Relaxed structures: amorphous Ni35Co27Fe27Zr11

A learned potential made each cell by melting and quenching, and DFT then relaxed it at 0 K.

A cell of the glass, with its volume free (Co26Fe26Ni34Zr11), relaxed in r2SCAN:
97
Lattice="10.6242 0 0 0 10.6242 0 0 0 10.6242" pbc="T T T"
Zr 1.065 0.608 0.141
Ni 2.539 4.788 0.374
Zr 4.299 6.566 0.404
Ni 5.006 9.048 0.484
Co 0.524 3.315 0.554
Co 0.402 8.738 0.618
Fe 2.845 2.5 1.062
Ni 5.293 2.076 1.162
Zr 0.337 6.05 1.197
Co 8.991 3.63 1.264
Ni 2.568 8.444 1.292
Ni 8.788 8.188 1.401
Ni 8.434 5.907 1.494
Co 7.778 1.672 1.749
Ni 6.373 7.087 1.839
Ni 9.449 10.505 1.763
Zr 6.37 4.26 1.882
Zr 3.841 0.126 2.039
Co 3.879 4.021 2.476
Fe 10.33 2.118 2.61
Co 1.468 3.935 2.598
Co 2.709 6.135 2.558
Zr 6.934 9.502 2.581
Ni 1.145 10.408 2.554
Ni 4.297 8.147 2.866
Fe 1.088 8.046 3.029
Ni 6.08 1.425 3.389
Co 9.533 4.566 3.419
Ni 9.505 7.087 3.433
Ni 2.251 1.852 3.453
Co 7.848 3.078 3.598
Fe 4.854 5.967 3.666
Fe 7.476 5.943 3.834
Co 8.43 0.761 3.858
Co 9.906 9.397 3.933
Fe 0.899 5.801 4.058
Ni 4.96 10.031 4.283
Ni 5.731 3.807 4.443
Co 6.088 7.795 4.491
Ni 0.295 0.864 4.559
Fe 4.315 1.678 4.847
Co 2.756 7.073 4.769
Zr 2.446 9.732 4.756
Fe 0.551 3.509 5.037
Zr 3.158 4.152 5.081
Co 9.167 2.421 5.311
Co 7.07 9.996 5.309
Fe 0.305 7.893 5.523
Fe 8.312 7.952 5.527
Fe 9.525 5.812 5.556
Fe 6.788 1.812 5.816
Fe 7.758 4.165 5.792
Ni 2.209 1.457 5.883
Fe 9.184 10.545 6.029
Fe 6.345 6.037 6.071
Ni 4.368 8.477 6.062
Ni 5.142 0.164 6.545
Co 1.404 5.619 6.477
Ni 4.067 6.162 6.476
Co 0.73 9.994 6.727
Co 0.064 1.769 6.788
Ni 5.248 3.863 6.865
Co 6.474 8.27 7.118
Fe 2.226 7.79 7.168
Co 1.657 3.4 7.274
Fe 9.863 4.237 7.285
Ni 3.764 2.048 7.546
Ni 3.099 10.029 7.491
Fe 8.413 2.135 7.736
Ni 8.127 6.315 7.712
Fe 7.395 10.377 7.729
Fe 10.536 6.719 7.807
Ni 9.079 8.659 7.803
Co 7.256 4.116 8.129
Ni 6.04 1.746 8.228
Co 1.692 0.982 8.303
Ni 9.847 0.314 8.445
Fe 3.046 5.369 8.416
Ni 5.565 5.877 8.391
Ni 4.215 7.759 8.503
Ni 5.213 9.873 8.7
Fe 0.676 8.976 8.854
Fe 10.563 2.667 9.012
Co 0.837 4.998 9.165
Co 2.296 2.982 9.418
Co 9.183 4.703 9.625
Zr 4.839 3.583 9.653
Zr 7.019 7.918 9.746
Co 3.843 0.969 9.84
Ni 1.902 7.096 9.788
Fe 2.941 9.34 9.78
Ni 9.562 7.186 9.859
Fe 7.529 2.994 10.14
Fe 9.127 9.657 10.2
Ni 6.913 5.429 10.288
Zr 6.637 0.433 10.415
Ni 9.256 1.48 10.545

A cell of the glass, with its volume free (Co28Fe28Ni36Zr11), relaxed in r2SCAN:
103
Lattice="10.8239 0 0 0 10.8239 0 0 0 10.8239" pbc="T T T"
Fe 5.134 2.832 0.224
Co 6.558 4.982 0.209
Fe 3.835 8.905 0.271
Ni 10.412 3.564 0.362
Ni 5.187 6.913 0.606
Co 1.602 8.448 0.692
Fe 7.922 7.101 0.796
Ni 4.774 0.2 0.87
Zr 0.47 5.898 1.083
Ni 9.621 0.192 1.243
Ni 3.073 1.86 1.235
Ni 9.964 8.37 1.174
Fe 6.886 1.136 1.433
Ni 0.627 1.749 1.428
Fe 7.696 9.548 1.43
Ni 8.668 4.916 1.513
Zr 4.06 4.773 1.852
Co 6.726 3.573 1.985
Co 5.56 8.773 1.98
Fe 0.856 10.256 1.995
Ni 8.946 2.364 2.196
Ni 1.847 3.598 2.278
Fe 3.377 7.311 2.297
Ni 4.861 2.155 2.622
Co 3.147 9.692 2.613
Fe 10.434 3.961 2.881
Fe 1.055 7.838 2.926
Zr 6.745 6.516 3.029
Ni 8.236 0.27 3.189
Co 9.804 6.376 3.166
Fe 5.492 10.793 3.386
Fe 2.558 1.169 3.512
Fe 10.583 0.887 3.702
Zr 9.508 8.92 3.736
Co 7.042 2.155 3.806
Ni 1.685 5.524 3.807
Co 8.155 4.373 3.927
Co 5.603 4.044 4.004
Ni 7.033 9.093 4.116
Fe 4.683 8.537 4.18
Co 1.235 9.808 4.273
Ni 0.999 2.848 4.416
Fe 3.291 3.56 4.389
Fe 4.445 6.062 4.469
Ni 9.319 2.534 4.797
Co 2.574 7.785 4.752
Co 5.015 1.652 4.986
Ni 10.363 4.93 4.969
Co 3.435 10.434 5.128
Co 8.67 6.688 5.22
Fe 0.417 7.056 5.461
Zr 7.756 0.378 5.697
Fe 6.674 5.275 5.7
Co 6.233 7.534 5.689
Ni 1.284 0.878 5.85
Ni 10.287 10.219 5.881
Ni 2.91 5.52 5.993
Fe 6.932 2.911 6.114
Co 5.49 9.939 6.117
Ni 4.796 3.86 6.299
Ni 3.155 2.111 6.409
Ni 8.289 8.789 6.476
Co 1.705 9.197 6.488
Fe 8.868 4.218 6.569
Zr 1.02 3.912 6.705
Fe 3.93 8.239 6.729
Fe 10.051 1.713 6.943
Fe 5.352 1.24 7.317
Ni 5.029 5.971 7.44
Ni 7.704 6.602 7.387
Ni 3.018 0.032 7.534
Co 10.051 6.13 7.512
Fe 10.581 8.444 7.556
Co 6.092 8.318 7.857
Ni 3.269 4.017 8.036
Zr 2.081 6.594 8.008
Co 9.219 10.56 8.034
Co 7.9 1.851 8.074
Co 0.663 10.666 8.071
Co 6.911 10.362 8.196
Ni 1.536 1.962 8.293
Fe 7.407 4.585 8.367
Co 9.893 3.457 8.592
Ni 5.675 3.226 8.673
Ni 2.153 8.904 9.02
Co 4.552 10.05 8.983
Co 3.813 1.819 9.111
Co 4.352 7.585 9.207
Ni 0.517 5.071 9.336
Zr 8.543 8.3 9.335
Co 6.488 6.587 9.455
Fe 10.347 1.363 9.734
Fe 6.014 0.959 9.796
Ni 4.451 5.123 9.815
Ni 0.192 7.395 9.753
Ni 9.033 5.542 9.935
Fe 10.682 9.756 10.145
Ni 8.193 0.125 10.191
Zr 2.219 0.226 10.429
Zr 2.12 3.527 10.36
Ni 6.237 9.031 10.394
Zr 8.048 2.884 10.506
Fe 2.766 6.564 10.661

A cell of the glass, with its volume free (Co26Fe26Ni34Zr11), relaxed in r2SCAN:
97
Lattice="10.6477 0 0 0 10.6477 0 0 0 10.6477" pbc="T T T"
Ni 8.751 4.804 0.118
Fe 10.148 1.254 0.381
Fe 0.619 8.154 0.401
Zr 4.67 0.017 0.477
Co 8.301 2.573 0.463
Zr 4.993 7.066 0.747
Ni 4.315 2.737 0.863
Fe 6.338 4.273 0.855
Co 1.932 1.895 1.02
Co 10.314 3.494 1.249
Fe 2.227 6.521 1.214
Fe 7.677 6.463 1.267
Ni 8.154 10.635 1.298
Fe 9.073 8.43 1.488
Ni 6.506 1.917 1.668
Fe 10.217 6.03 1.65
Ni 3.967 5.024 1.873
Fe 0.266 10.358 1.985
Co 1.521 4.512 2.097
Fe 6.848 8.565 2.311
Fe 2.496 8.847 2.257
Co 8.009 4.039 2.523
Co 8.801 1.826 2.687
Ni 4.713 9.422 2.737
Fe 0.219 8.155 2.773
Co 4.581 1.286 2.865
Co 0.481 1.963 2.902
Ni 2.941 2.901 2.901
Co 5.346 3.573 3.058
Co 6.33 5.769 3.11
Ni 6.672 0.123 3.236
Fe 2.413 0.483 3.423
Ni 10.177 4.524 3.55
Fe 4.433 7.02 3.509
Zr 1.565 6.51 3.973
Zr 8.733 6.891 3.962
Zr 9.03 10.242 4.109
Ni 3.391 4.811 4.252
Ni 0.991 9.384 4.503
Co 3.324 8.798 4.572
Fe 6.168 8.598 4.655
Co 9.401 2.675 4.784
Fe 4.781 0.021 4.872
Zr 6.75 2.177 4.892
Fe 3.934 2.297 4.971
Fe 7.852 4.658 4.969
Zr 1.441 3.386 5.071
Ni 5.424 4.58 5.205
Ni 0.431 0.991 5.272
Co 6.454 6.601 5.714
Fe 2.559 0.132 5.823
Co 3.996 6.762 5.847
Ni 10.495 7.461 5.848
Ni 8.416 8.608 5.907
Fe 10.185 5.038 6.075
Co 6.809 10.468 6.101
Ni 8.966 1.003 6.414
Ni 1.897 5.802 6.361
Fe 2.007 8.283 6.495
Co 4.662 8.871 6.662
Co 0.007 9.711 6.713
Co 8.408 3.447 6.858
Ni 4.514 1.31 7.086
Co 10.538 2.683 7.126
Fe 8.358 6.3 7.144
Ni 2.11 1.945 7.254
Zr 3.876 3.958 7.297
Co 6.504 4.643 7.316
Co 6.824 8.389 7.55
Ni 6.889 1.832 7.611
Fe 5.381 6.584 7.896
Ni 0.234 6.484 8.03
Ni 1.398 4.318 8.091
Co 9.29 8.283 8.07
Ni 8.278 10.386 8.174
Fe 5.824 10.46 8.349
Co 0.269 0.628 8.434
Zr 2.947 10.153 8.361
Ni 9.576 4.551 8.572
Ni 9.017 2.019 8.845
Zr 2.716 6.679 8.85
Ni 0.905 8.733 8.791
Ni 4.855 8.494 9.18
Ni 7.267 3.618 9.259
Fe 5.296 2.346 9.379
Co 7.211 6.063 9.372
Ni 2.997 1.881 9.496
Fe 0.628 2.801 9.62
Ni 4.981 4.823 9.584
Co 7.118 0.942 9.964
Co 9.431 6.978 9.961
Zr 7.317 8.748 10.122
Ni 9.751 9.753 10.102
Ni 0.621 5.321 10.248
Fe 2.759 4.232 10.45
Ni 1.493 10.54 10.507
Ni 2.916 8.57 10.57

A cell of the glass, with its volume free (Co28Fe28Ni36Zr11), relaxed in r2SCAN:
103
Lattice="10.8375 0 0 0 10.8375 0 0 0 10.8375" pbc="T T T"
Fe 7.068 2.475 0.036
Zr 1.956 9.743 0.012
Co 3.288 5.594 0.303
Fe 5.507 6.916 0.344
Ni 1.789 3.689 0.711
Co 4.819 9.252 0.74
Ni 3.96 0.515 0.773
Fe 8.511 0.488 0.781
Fe 0.372 5.544 1.003
Co 10.122 9.463 1.348
Ni 9.48 7.021 1.41
Zr 7.37 8.891 1.352
Fe 1.801 1.481 1.464
Zr 4.183 3.085 1.535
Co 8.958 4.548 1.494
Fe 3.443 7.614 1.725
Ni 7.277 6.247 1.796
Fe 0.975 7.941 1.867
Co 6.723 3.873 1.952
Co 10.614 0.783 2.089
Ni 4.944 5.503 2.139
Co 6.217 0.578 2.153
Ni 8.446 2.19 2.31
Co 2.411 5.501 2.527
Co 2.175 10.082 2.503
Fe 5.699 7.612 3.018
Co 4.5 9.624 3.044
Ni 8.648 10.632 3.039
Zr 10.786 3.628 3.126
Fe 3.911 1.046 3.191
Ni 2.397 3.1 3.334
Ni 8.769 8.248 3.399
Ni 0.355 6.483 3.548
Ni 8.906 5.844 3.574
Fe 6.007 2.393 3.657
Co 6.687 9.707 3.914
Fe 1.384 1.113 4.028
Fe 6.547 5.266 4.008
Ni 2.458 8.043 4.034
Co 8.275 3.609 4.202
Co 4.465 4.054 4.195
Fe 4.103 6.328 4.235
Zr 0.087 9.402 4.165
Co 9.904 1.406 4.336
Ni 7.588 1.077 4.667
Co 2.085 5.045 4.82
Ni 2.94 10.342 4.774
Co 7.033 7.549 5.03
Ni 4.7 8.496 5.17
Fe 3.56 2.198 5.305
Ni 9.544 7.313 5.445
Ni 10.447 5.007 5.476
Ni 8.591 9.712 5.595
Fe 1.058 2.962 5.782
Co 8.105 5.433 5.831
Fe 1.057 7.056 5.779
Zr 5.418 0.104 5.907
Fe 10.828 0.391 6.247
Fe 9.393 2.917 6.163
Zr 6.452 3.255 6.18
Ni 3.369 6.842 6.398
Fe 5.738 6.059 6.482
Fe 3.739 4.353 6.668
Fe 2.548 9.127 6.665
Ni 2.318 0.809 6.782
Co 8.263 1.026 6.888
Ni 10.791 8.755 6.933
Co 1.582 5.217 7.143
Ni 5.062 8.331 7.523
Zr 7.961 7.926 7.572
Fe 4.049 2.187 7.701
Ni 10.265 6.424 7.66
Co 10.403 4.092 7.923
Ni 1.725 3 8.004
Co 9.562 10.303 8.044
Ni 7.982 5.358 8.101
Ni 6.909 10.223 8.063
Co 10.613 1.68 8.187
Co 1.772 7.511 8.245
Fe 6.337 1.627 8.361
Ni 1.177 10.257 8.41
Co 5.655 4.039 8.474
Co 8.305 3.152 8.579
Fe 3.74 5.932 8.613
Zr 4.117 10.465 8.77
Ni 6.022 6.445 8.885
Co 8.416 1.024 9.333
Ni 3.297 3.792 9.546
Fe 1.218 5.129 9.468
Ni 3.858 7.98 9.735
Co 6.16 8.693 9.691
Fe 2.112 1.555 9.768
Zr 10.395 7.976 9.805
Ni 9.702 5.373 9.918
Fe 4.761 2.062 10.018
Ni 8.42 9.565 9.957
Ni 10.574 0.188 10.27
Ni 7.935 7.108 10.263
Co 6.314 0.144 10.45
Fe 7.501 4.817 10.441
Ni 1.813 7.158 10.637
Ni 5.306 4.537 10.692
Zr 10.191 2.802 10.756
